Relaxed structures: P63/m Ti3Se4(11-20) on P42/mnm TaO2(110)

2 cells of Ti3Se4(11-20) on 6 of TaO2(110), with [0001] along [1-10]; the film is strained by +0.3% and −1.9% in the plane and +0.6% along its normal. The learned potential PET-MAD placed the film on the substrate, for up to three pairs of terminations. DFT then relaxed up to 6 Å on each side of the interface, with the rest of the substrate held and the rest of the film rigid, and the same atoms of each slab alone.

The interface (96 O, 48 Se, 48 Ta and 36 Ti atoms), relaxed in r2SCAN+rVV10:
228
Lattice="0 6.9976 0 -17.1204 0 0 0 0 43.2" pbc="T T F"
O -17.115 0.004 7.153
O -14.262 0.004 7.153
O -11.408 0.004 7.153
O -8.555 0.004 7.153
O -5.702 0.004 7.153
O -2.848 0.004 7.153
O -15.687 2.078 8.286
O -12.834 2.078 8.286
O -9.981 2.078 8.286
O -7.127 2.078 8.286
O -4.274 2.078 8.286
O -1.42 2.078 8.286
O -15.688 4.9 8.267
O -12.835 4.9 8.267
O -9.981 4.9 8.267
O -7.128 4.9 8.267
O -4.274 4.9 8.267
O -1.421 4.9 8.267
Ta -15.688 6.985 8.407
Ta -12.834 6.985 8.407
Ta -9.981 6.985 8.407
Ta -7.128 6.985 8.407
Ta -4.274 6.985 8.407
Ta -1.421 6.985 8.407
Ta -17.109 3.491 8.725
Ta -14.256 3.491 8.725
Ta -11.402 3.491 8.725
Ta -8.549 3.491 8.725
Ta -5.696 3.491 8.725
Ta -2.842 3.491 8.725
O -17.118 6.989 9.896
O -14.264 6.989 9.896
O -11.411 6.989 9.896
O -8.557 6.989 9.896
O -5.704 6.989 9.896
O -2.851 6.989 9.896
O -14.268 3.501 10.572
O -11.414 3.501 10.572
O -8.561 3.501 10.572
O -5.708 3.501 10.572
O -2.854 3.501 10.572
O -0.001 3.501 10.572
O -15.697 1.504 11.974
O -12.844 1.504 11.974
O -9.991 1.504 11.974
O -7.137 1.504 11.974
O -4.284 1.504 11.974
O -1.43 1.504 11.974
O -15.694 5.492 11.979
O -12.841 5.492 11.979
O -9.987 5.492 11.979
O -7.134 5.492 11.979
O -4.28 5.492 11.979
O -1.427 5.492 11.979
Ta -14.267 6.996 12.035
Ta -11.414 6.996 12.035
Ta -8.56 6.996 12.035
Ta -5.707 6.996 12.035
Ta -2.853 6.996 12.035
Ta 0 6.996 12.035
Ta -15.692 3.498 12.116
Ta -12.839 3.498 12.116
Ta -9.985 3.498 12.116
Ta -7.132 3.498 12.116
Ta -4.278 3.498 12.116
Ta -1.425 3.498 12.116
O -14.267 3.499 13.564
O -11.414 3.499 13.564
O -8.56 3.499 13.564
O -5.707 3.499 13.564
O -2.853 3.499 13.564
O 0 3.499 13.564
O -14.267 0 14.06
O -11.414 0 14.06
O -8.56 0 14.06
O -5.707 0 14.06
O -2.853 0 14.06
O 0 0 14.06
O -1.471 1.965 15.386
Ta -12.745 0 15.533
O -7.261 1.906 15.488
O -4.303 2.03 15.505
O -4.282 4.974 15.526
O -1.476 5.036 15.456
O -7.261 5.089 15.486
Ta -10.032 6.996 15.521
Ta -15.793 0.004 15.562
Ta -6.969 0 15.593
Ta -4.34 0.004 15.594
Ta -1.337 0.009 15.582
O -15.681 2.024 15.591
O -10.083 2.014 15.58
Ta -5.904 3.499 15.57
Ta -2.822 3.496 15.562
Ta -0.116 3.496 15.605
O -15.692 4.977 15.614
O -10.086 4.98 15.576
Ta -14.221 3.5 15.673
Ta -11.519 3.497 15.694
Ta -8.49 3.498 15.656
O -12.904 1.942 15.757
O -12.903 5.055 15.757
O -2.823 0.062 17.031
O -8.584 6.982 16.984
O -14.298 0.001 17.084
O -0.013 0.043 17.17
O -11.401 6.993 17.152
O -5.658 6.987 17.161
O -2.67 3.395 17.495
O -5.405 3.518 17.45
O -17.085 3.452 17.587
O -8.913 3.501 17.631
O -14.314 3.498 17.741
O -11.502 3.487 17.754
Ta -7.058 3.491 18.512
O -7.224 1.528 18.659
O -7.22 5.451 18.69
O -1.509 5.425 18.766
Ta -14.241 0.001 18.932
O -4.266 1.481 18.925
Ta -4.03 3.472 18.919
O -4.257 5.494 18.911
Ta -8.491 6.99 18.874
Ta -11.502 6.986 18.996
Ta -2.828 6.969 19.018
O -1.496 1.531 19.109
Ta -0.167 6.967 19.08
Ta -15.91 3.496 19.203
Ta -1.348 3.508 19.19
O -15.749 1.384 19.275
O -9.955 1.39 19.342
Ta -12.937 3.492 19.267
Ta -9.925 3.49 19.309
O -15.726 5.601 19.278
O -9.954 5.591 19.347
Ta -5.734 6.976 19.25
O -12.845 1.442 19.423
O -12.861 5.538 19.42
O -5.658 3.472 19.908
O -8.316 3.491 20.307
O -14.354 3.443 20.422
O -11.421 3.496 20.447
O -3.014 3.55 20.627
O -0.074 3.712 20.828
Se -6.097 1.485 21.435
Se -5.863 5.454 21.537
Se -1.618 6.617 21.55
Ti -4.501 3.357 21.891
Ti -7.665 3.488 22.306
Ti -4.235 0.202 22.412
Se -15.254 1.576 22.486
Ti -0.112 4.651 22.538
Se -14.874 5.23 22.503
Ti -7.469 6.914 22.778
Ti -0.556 1.509 23.138
Se -9.274 1.69 23.163
Se -9.302 5.211 23.153
Se -3.024 2.14 23.469
Se -5.96 3.47 24.175
Ti -14.992 3.387 24.263
Se -12.375 3.432 24.438
Ti -15.04 6.946 24.366
Se -12.395 6.945 24.439
Se -5.682 6.93 24.533
Se -0.361 3.433 24.741
Se -0.403 6.822 24.884
Ti -7.532 1.66 25.081
Ti -7.556 5.236 25.065
Ti -10.81 1.679 25.422
Ti -10.826 5.186 25.417
Se -9.081 3.434 26.146
Se -14.814 1.692 26.192
Se -14.829 5.163 26.18
Se -9.101 6.933 26.182
Ti -13.073 3.422 26.909
Ti -13.076 6.914 26.914
Ti -16.36 3.442 27.299
Ti -16.36 6.941 27.299
Se -6.401 1.685 27.406
Se -6.401 5.184 27.406
Se -11.516 1.664 27.895
Se -11.516 5.162 27.895
Ti -8.879 1.672 28.055
Ti -8.879 5.171 28.055
Se -0.841 1.692 28.17
Se -0.841 5.191 28.17
Se -14.533 3.421 29.119
Se -14.533 6.92 29.119
Ti -6.497 3.446 29.233
Ti -6.497 6.944 29.233
Se -3.856 3.448 29.396
Se -3.856 6.947 29.396
Se -8.973 3.427 29.884
Se -8.973 6.926 29.884
Ti -16.136 1.674 29.991
Ti -16.136 5.172 29.991
Ti -2.324 1.707 30.368
Ti -2.324 5.206 30.368
Se -6.266 1.692 31.143
Se -0.532 3.438 31.127
Se -6.266 5.191 31.143
Se -0.532 6.936 31.127
Ti -4.484 3.443 31.91
Ti -4.484 6.941 31.91
Se -14.79 1.677 32.239
Ti -7.874 3.437 32.226
Se -14.79 5.176 32.239
Ti -7.874 6.936 32.226
Se -9.65 1.688 32.847
Se -9.65 5.187 32.847
Se -2.908 1.694 32.873
Se -2.908 5.193 32.873
Ti -0.17 1.685 33.008
Ti -0.17 5.184 33.008
Ti -14.853 3.428 33.938
Ti -14.853 6.927 33.938
Se -6.125 3.44 34.12
Se -6.125 6.938 34.12
Ti -7.895 1.691 34.644
Ti -7.895 5.19 34.644
Se -17.119 3.436 34.84
Se -17.119 6.935 34.84
Se -12.594 3.438 35.029
Se -12.594 6.937 35.029
Ti -10.738 1.69 35.063
Ti -10.738 5.189 35.063
Se -9.174 3.435 36.18
Se -9.174 6.934 36.18

The strained slab of P63/m Ti3Se4(11-20) alone (48 Se and 36 Ti atoms), relaxed in r2SCAN+rVV10:
84
Lattice="0 6.9976 0 -17.1204 0 0 0 0 28.8" pbc="T T F"
Se -6.188 1.732 6.829
Se -6.188 5.231 6.829
Se -2.811 1.733 7.919
Ti -4.641 3.482 7.945
Se -2.811 5.232 7.919
Ti -4.641 6.981 7.945
Se -15.413 1.738 8.125
Se -15.413 5.236 8.125
Ti -7.505 3.482 8.284
Ti -7.505 6.981 8.284
Se -9.257 1.732 8.912
Se -9.257 5.231 8.912
Ti -0.53 1.74 9.04
Ti -0.53 5.239 9.04
Ti -15.247 3.487 9.996
Ti -15.247 6.986 9.996
Se -5.789 3.482 10.112
Se -5.789 6.98 10.112
Se -12.488 3.481 10.186
Se -12.488 6.979 10.186
Ti -7.559 1.732 10.829
Se -0.609 3.49 10.767
Ti -7.559 5.231 10.829
Se -0.609 6.989 10.767
Ti -10.876 1.73 11.147
Ti -10.876 5.229 11.147
Se -14.884 1.738 11.896
Se -9.133 3.479 11.902
Se -14.884 5.237 11.896
Se -9.133 6.978 11.902
Ti -13.109 3.478 12.671
Ti -13.109 6.976 12.671
Ti -16.397 3.498 13.052
Ti -16.397 6.996 13.052
Se -6.437 1.741 13.159
Se -6.437 5.239 13.159
Se -11.552 1.72 13.648
Se -11.552 5.218 13.648
Ti -8.916 1.728 13.808
Ti -8.916 5.226 13.808
Se -0.878 1.748 13.922
Se -0.878 5.247 13.922
Se -14.569 3.477 14.872
Se -14.569 6.976 14.872
Ti -6.533 0.003 14.985
Ti -6.533 3.502 14.985
Se -3.892 0.005 15.149
Se -3.892 3.504 15.149
Se -9.01 3.483 15.636
Se -9.01 6.982 15.636
Ti -16.173 1.73 15.744
Ti -16.173 5.228 15.744
Ti -2.361 1.763 16.121
Ti -2.361 5.262 16.121
Se -6.303 1.748 16.896
Se -0.568 3.494 16.88
Se -6.303 5.247 16.896
Se -0.568 6.992 16.88
Ti -4.521 0 17.663
Ti -4.521 3.499 17.663
Se -14.827 1.733 17.992
Ti -7.91 3.493 17.979
Se -14.827 5.232 17.992
Ti -7.91 6.992 17.979
Se -9.687 1.744 18.6
Se -2.945 1.75 18.626
Se -9.687 5.242 18.6
Se -2.945 5.249 18.626
Ti -0.206 1.741 18.761
Ti -0.206 5.24 18.761
Ti -14.89 3.484 19.691
Ti -14.89 6.983 19.691
Se -6.162 3.496 19.873
Se -6.162 6.994 19.873
Ti -7.932 1.747 20.397
Ti -7.932 5.246 20.397
Se -0.035 3.492 20.593
Se -0.035 6.991 20.593
Ti -10.775 1.746 20.816
Se -12.631 3.494 20.782
Ti -10.775 5.245 20.816
Se -12.631 6.993 20.782
Se -9.21 3.491 21.933
Se -9.21 6.99 21.933
